Relaxed point defects in Ir15Ga16 (Cmmm)

Each is one defect in a periodic cell, named by the atoms that it adds and removes. Nearby atoms may have rearranged, and its site needn't be the most stable one. Unless it was free, the lattice is the bulk crystal's, which may come from another functional.

One Ir vacancy (Ga48Ir44), relaxed in r2SCAN:
92
Lattice="8.5246 -6.012 0 17.0492 0 0 0 0 12.7925" pbc="T T T"
Ir 12.848 -6.011 0.005
Ga 23.556 -4.617 0.009
Ga 14.936 -4.494 0.008
Ga 19.167 -4.496 0.008
Ir 4.274 -3.014 0.006
Ir 17.045 -2.968 0.014
Ga 6.404 -1.523 0.004
Ga 2.009 -1.393 0.006
Ga 15.019 -1.418 0.002
Ir 8.527 -0.004 0
Ir 12.718 -0.01 0
Ga 10.553 -4.517 0.12
Ga 10.644 -1.621 0.119
Ga 8.625 -4.598 2.132
Ga 17.041 -4.488 2.132
Ga 21.287 -4.514 2.132
Ga 12.683 -4.412 2.132
Ir 6.431 -3.058 2.132
Ir 14.919 -2.987 2.132
Ir 19.174 -2.996 2.132
Ga 8.627 -1.632 2.132
Ga 12.68 -1.573 2.132
Ga 4.307 -1.522 2.132
Ga 17.044 -1.314 2.132
Ir 2.233 -0.042 2.132
Ir 6.432 -0.015 2.132
Ir 10.612 -0.01 2.132
Ir 14.834 -0.02 2.132
Ga 10.553 -4.517 4.144
Ga 10.644 -1.621 4.145
Ir 17.045 -2.968 4.25
Ir 12.848 -6.011 4.26
Ga 23.556 -4.617 4.255
Ga 14.936 -4.494 4.256
Ga 19.167 -4.496 4.256
Ir 4.274 -3.014 4.258
Ir 8.495 -3.027 4.3
Ir 12.813 -3.006 4.277
Ga 6.404 -1.523 4.26
Ga 2.009 -1.393 4.259
Ga 15.019 -1.418 4.262
Ir 8.527 -0.004 4.264
Ir 12.718 -0.01 4.264
Ir 10.723 -5.996 6.375
Ir 14.948 -6.006 6.399
Ir 23.365 -6.008 6.396
Ga 8.523 -4.665 6.365
Ga 12.813 -4.495 6.39
Ga 17.057 -4.48 6.385
Ga 21.275 -4.504 6.392
Ir 6.371 -3.031 6.425
Ir 10.64 -3.039 6.379
Ir 14.953 -2.973 6.422
Ir 19.169 -2.97 6.374
Ga 4.277 -1.503 6.387
Ga 8.52 -1.532 6.398
Ga 12.759 -1.516 6.392
Ga 17.053 -1.341 6.392
Ir 10.62 -0.012 6.383
Ir 12.84 -6.003 8.528
Ga 10.537 -4.6 8.528
Ga 23.558 -4.604 8.528
Ga 14.941 -4.48 8.528
Ga 19.164 -4.499 8.528
Ir 8.528 -3.039 8.528
Ir 12.778 -3.008 8.528
Ir 17.084 -2.966 8.528
Ir 21.27 -3 8.528
Ga 6.394 -1.526 8.528
Ga 10.641 -1.531 8.528
Ga 2.027 -1.39 8.528
Ga 15.043 -1.406 8.528
Ir 8.522 0 8.528
Ir 12.726 -0.003 8.528
Ir 6.371 -3.031 10.631
Ir 14.953 -2.973 10.634
Ir 10.723 -5.996 10.682
Ir 14.948 -6.006 10.658
Ir 23.365 -6.008 10.661
Ga 8.523 -4.665 10.691
Ga 12.813 -4.495 10.667
Ga 17.057 -4.48 10.671
Ga 21.275 -4.504 10.664
Ir 10.64 -3.039 10.678
Ir 19.169 -2.97 10.682
Ga 4.277 -1.503 10.669
Ga 8.52 -1.532 10.658
Ga 12.759 -1.516 10.664
Ga 17.053 -1.341 10.664
Ir 10.62 -0.012 10.674
Ir 8.495 -3.027 12.757
Ir 12.813 -3.006 12.779
